Relaxed structures: Ag(111) on HfSiO4(101) (zircon structure)

The metal film is strained to fit the substrate, and the learned potential PET-MAD placed it. DFT then relaxed the substrate's upper half and the film's two nearest planes, with the rest of the film rigid.

The substrate's slab alone (8 Hf, 32 O and 8 Si atoms), relaxed in r2SCAN+rVV10:
48
Lattice="5.5184 0 0 2.2955 10.5557 0 0 0 27.8198" pbc="T T F"
O 4.933 0.012 5.5
O 1.772 3.197 5.501
O 3.321 5.29 5.5
O 5.679 8.475 5.501
Hf 0.787 1.461 5.626
Hf 4.694 6.739 5.626
O 4.683 2.662 5.895
O 3.071 7.94 5.895
Si 2.073 4.594 6.246
Si 5.98 9.872 6.246
O 2.343 0.309 6.289
O 6.25 5.587 6.289
Si 4.738 2.62 7.476
Si 3.127 7.898 7.476
O 0.556 1.631 7.64
O 4.463 6.909 7.64
O 2.191 4.507 7.919
O 6.098 9.785 7.919
O 3.47 2.039 8.279
O 4.924 4.003 8.279
O 1.858 7.317 8.279
O 3.313 9.281 8.279
Hf 2.064 0.515 8.593
Hf 5.971 5.793 8.593
Hf 3.125 3.814 9.654
Hf 7.032 9.092 9.654
O 0.3 0.299 9.977
O 1.755 2.265 9.977
O 4.207 5.577 9.977
O 5.662 7.543 9.977
O 1.421 5.075 10.364
O 5.328 10.353 10.364
O 4.656 2.681 10.62
O 3.045 7.959 10.62
Si 0.475 1.691 10.771
Si 4.382 6.969 10.771
O 2.875 3.998 11.986
Si 1.54 4.987 12.047
O 6.782 9.276 11.986
Si 5.446 10.265 12.047
O 0.538 1.644 12.353
O 4.445 6.921 12.353
Hf 4.435 2.844 12.629
Hf 2.824 8.122 12.629
O 3.449 1.109 12.782
O 5.806 4.293 12.782
O 1.838 6.387 12.782
O 4.194 9.571 12.782

The strained film alone (32 Ag atoms), relaxed in r2SCAN+rVV10:
32
Lattice="5.5184 0 0 2.2955 10.5557 0 0 0 27.8198" pbc="T T F"
Ag 1.487 2.082 15.015
Ag 4.246 2.082 15.015
Ag 2.751 4.721 15.015
Ag 5.51 4.721 15.015
Ag 4.014 7.36 15.015
Ag 6.773 7.36 15.015
Ag 2.519 9.999 15.015
Ag 5.278 9.999 15.015
Ag 1.624 0.434 17.346
Ag 4.383 0.434 17.346
Ag 2.887 3.073 17.346
Ag 5.647 3.073 17.346
Ag 1.392 5.712 17.346
Ag 4.151 5.712 17.346
Ag 2.655 8.351 17.346
Ag 5.415 8.351 17.346
Ag 3.013 1.411 19.678
Ag 5.772 1.411 19.678
Ag 1.518 4.05 19.678
Ag 4.277 4.05 19.678
Ag 2.781 6.689 19.678
Ag 5.54 6.689 19.678
Ag 4.045 9.328 19.678
Ag 6.804 9.328 19.678
Ag 1.595 2.291 22.031
Ag 4.354 2.291 22.031
Ag 2.858 4.93 22.031
Ag 5.618 4.93 22.031
Ag 4.122 7.569 22.031
Ag 6.881 7.569 22.031
Ag 2.626 10.207 22.031
Ag 5.386 10.207 22.031
